Relaxed structures: Pnma CaZrO3(100) on F-43m BP(110)

1 cell of CaZrO3(100) on 3 of BP(110), with [001] along [1-1-2]; the film is strained by −0.5% and −2.0% in the plane and +0.8% along its normal. The learned potential PET-MAD placed the film on the substrate, for up to three pairs of terminations. DFT then relaxed up to 6 Å on each side of the interface, with the rest of the substrate held and the rest of the film rigid, and the same atoms of each slab alone.

The interface (42 B, 14 Ca, 42 O, 42 P and 14 Zr atoms), relaxed in r2SCAN+rVV10:
154
Lattice="3.201 4.527 0 -6.4021 4.527 0 0 0 56" pbc="T T F"
P 0 1.087 7.162
P -3.201 5.614 7.162
P 0 5.614 7.162
B -1.599 2.029 7.633
B -4.801 6.556 7.633
B -1.599 6.556 7.633
B 0 0.004 8.881
P -4.801 3.427 8.904
P -1.6 3.427 8.904
P 1.601 3.427 8.904
B -3.201 4.531 8.881
B 0 4.531 8.881
P 0.001 1.128 10.501
B -1.599 2.262 10.514
P -3.2 5.655 10.501
P 0.001 5.655 10.501
B -4.801 6.789 10.514
B -1.6 6.789 10.514
B 0 0 12.108
P -4.802 3.395 12.108
P -1.601 3.395 12.108
P 1.601 3.395 12.108
B -3.201 4.527 12.108
B 0 4.527 12.108
P 0 1.132 13.708
B -1.6 2.264 13.708
B 1.6 2.263 13.708
P -3.201 5.659 13.708
P 0 5.659 13.708
B -1.601 6.79 13.708
B 0 0 15.309
P -4.802 3.395 15.309
P -1.601 3.395 15.309
P 1.601 3.395 15.309
B -3.201 4.527 15.309
B 0 4.527 15.309
P 0 1.132 16.909
B -1.6 2.264 16.909
B 1.6 2.263 16.909
P -3.201 5.659 16.909
P 0 5.659 16.909
B -1.601 6.79 16.909
B 0 0 18.51
P -4.802 3.395 18.51
P -1.601 3.395 18.51
P 1.601 3.395 18.51
B -3.201 4.527 18.51
B 0 4.527 18.51
P 0 1.132 20.11
B -1.6 2.264 20.11
B 1.6 2.263 20.11
P -3.201 5.659 20.11
P 0 5.659 20.11
B -1.601 6.79 20.11
B 0 0 21.711
P -4.802 3.395 21.711
P -1.601 3.395 21.711
P 1.601 3.395 21.711
B -3.201 4.527 21.711
B 0 4.527 21.711
P 0.002 1.132 23.321
B -1.601 2.26 23.31
B 1.601 2.269 23.319
P -3.202 5.666 23.306
P -0.001 5.656 23.318
B -1.6 6.791 23.301
B 0.005 0.006 24.931
P -4.801 3.397 24.896
P -1.603 3.39 24.913
P 1.602 3.405 24.923
B -3.204 4.519 24.893
B -0.002 4.513 24.919
P 0.009 1.144 26.547
B -1.615 2.215 26.477
B 1.587 2.3 26.537
P -0.005 5.63 26.525
P -3.207 5.723 26.493
B -1.574 6.761 26.457
B -3.207 4.311 27.726
P -1.625 3.328 28.11
P -1.589 7.883 28.059
P 1.617 3.408 28.181
B -6.35 4.551 28.162
B -0.05 4.552 28.192
O 0.233 0.668 29.474
O -0.207 5.265 29.461
Zr 1.372 2.005 30.556
Zr -1.656 4.326 30.623
O -3.063 5.817 30.636
Ca -1.94 7.771 30.797
Ca 1.507 5.551 30.854
O -0.345 2.841 31.155
O -3.043 3.176 31.709
O 2.133 3.429 31.983
O -5.277 5.149 32.05
O -0.887 5.124 32.358
Ca -3.302 5.441 33.187
O -1.397 1.439 33.301
Zr -0.105 6.655 33.537
Ca -0.064 3.293 33.587
Zr 3.114 4.42 33.56
O -2.073 7.278 33.745
O -2.713 3.762 34.653
O -5.126 5.471 34.711
O 2.093 3.75 35.237
O -0.371 5.491 35.237
O -0.468 2.738 36.145
Ca -1.665 7.833 36.08
Zr 1.491 2.115 36.4
Zr -1.711 4.379 36.401
Ca 1.445 5.451 36.721
O -2.952 6.02 36.656
O -3.05 3.266 37.563
O -5.511 5.007 37.566
O 1.751 3.267 38.142
O -0.712 5.008 38.142
Ca -3.357 5.451 38.987
O -1.352 1.493 39.053
Zr 3.091 4.378 39.306
Zr -0.11 6.643 39.307
Ca -0.064 3.308 39.626
O -2.068 7.265 39.561
O -2.712 3.752 40.471
O -5.172 5.489 40.471
O 2.093 3.75 41.05
O -0.371 5.491 41.05
Ca -1.665 7.833 41.892
O -0.468 2.738 41.958
Zr 1.491 2.115 42.212
Zr -1.711 4.379 42.214
Ca 1.445 5.451 42.534
O -2.952 6.02 42.468
O -3.05 3.266 43.376
O -5.511 5.007 43.379
O 1.745 3.291 43.938
O -0.689 5.012 43.938
Ca -3.361 5.442 44.735
O -1.345 1.501 44.935
Zr 3.068 4.344 45.136
Zr -0.134 6.609 45.138
O -2.072 7.263 45.403
Ca -0.046 3.337 45.468
O -2.639 3.796 46.191
O -5.154 5.574 46.192
O 2.117 3.723 46.852
O -0.402 5.501 46.85
Ca -1.76 7.709 47.864
O -0.285 2.998 47.97
Zr -1.9 4.294 47.962
Zr -4.926 6.436 47.962
Ca 1.544 5.586 48.207
O -2.985 5.967 48.447
O -2.916 2.913 48.862
O -5.889 5.019 48.864

The strained slab of Pnma CaZrO3(100) alone (14 Ca, 42 O and 14 Zr atoms), relaxed in r2SCAN+rVV10:
70
Lattice="3.201 4.527 0 -6.4021 4.527 0 0 0 33.6" pbc="T T F"
O 2.464 3.76 7.241
O -0.501 5.857 7.238
O -0.436 2.803 7.653
Ca -1.76 7.722 7.878
Zr 1.506 2.342 8.138
Zr -1.518 4.481 8.136
O -3.141 5.768 8.107
Ca 1.534 5.591 8.262
O -3.015 3.275 9.254
O -5.532 5.055 9.255
O 1.731 3.214 9.906
O -0.767 4.982 9.904
Ca -3.38 5.431 10.623
O -1.346 1.516 10.718
Zr 3.116 4.43 10.971
Zr -0.085 6.694 10.97
O -2.078 7.271 11.162
Ca -0.059 3.336 11.374
O -2.73 3.769 12.162
O -5.161 5.488 12.163
O 2.095 3.772 12.731
O -0.368 5.512 12.731
O -0.465 2.759 13.64
Ca -1.662 7.854 13.574
Zr 1.493 2.136 13.894
Zr -1.708 4.401 13.895
Ca 1.447 5.472 14.216
O -2.949 6.041 14.15
O -3.047 3.287 15.058
O -5.509 5.028 15.06
O 1.754 3.288 15.637
O -0.709 5.029 15.637
O -1.349 1.514 16.547
Ca -3.355 5.472 16.481
Zr 3.094 4.399 16.8
Zr -0.107 6.664 16.801
Ca -0.062 3.329 17.121
O -2.066 7.286 17.055
O -2.71 3.773 17.965
O -5.17 5.511 17.966
O 2.095 3.772 18.544
O -0.368 5.512 18.544
Ca -1.662 7.854 19.387
O -0.465 2.759 19.452
Zr 1.493 2.136 19.706
Zr -1.708 4.401 19.708
Ca 1.447 5.472 20.028
O -2.949 6.041 19.963
O -3.047 3.287 20.87
O -5.509 5.028 20.873
O 1.748 3.312 21.432
O -0.686 5.033 21.432
Ca -3.358 5.464 22.23
O -1.342 1.522 22.429
Zr 3.071 4.365 22.63
Zr -0.132 6.63 22.632
O -2.069 7.284 22.897
Ca -0.044 3.359 22.963
O -2.637 3.817 23.685
O -5.151 5.595 23.686
O 2.12 3.744 24.347
O -0.399 5.523 24.345
Ca -1.757 7.73 25.359
O -0.283 3.019 25.464
Zr -1.897 4.315 25.456
Zr -4.924 6.457 25.456
Ca 1.547 5.607 25.701
O -2.983 5.988 25.941
O -2.913 2.934 26.356
O -5.886 5.04 26.358
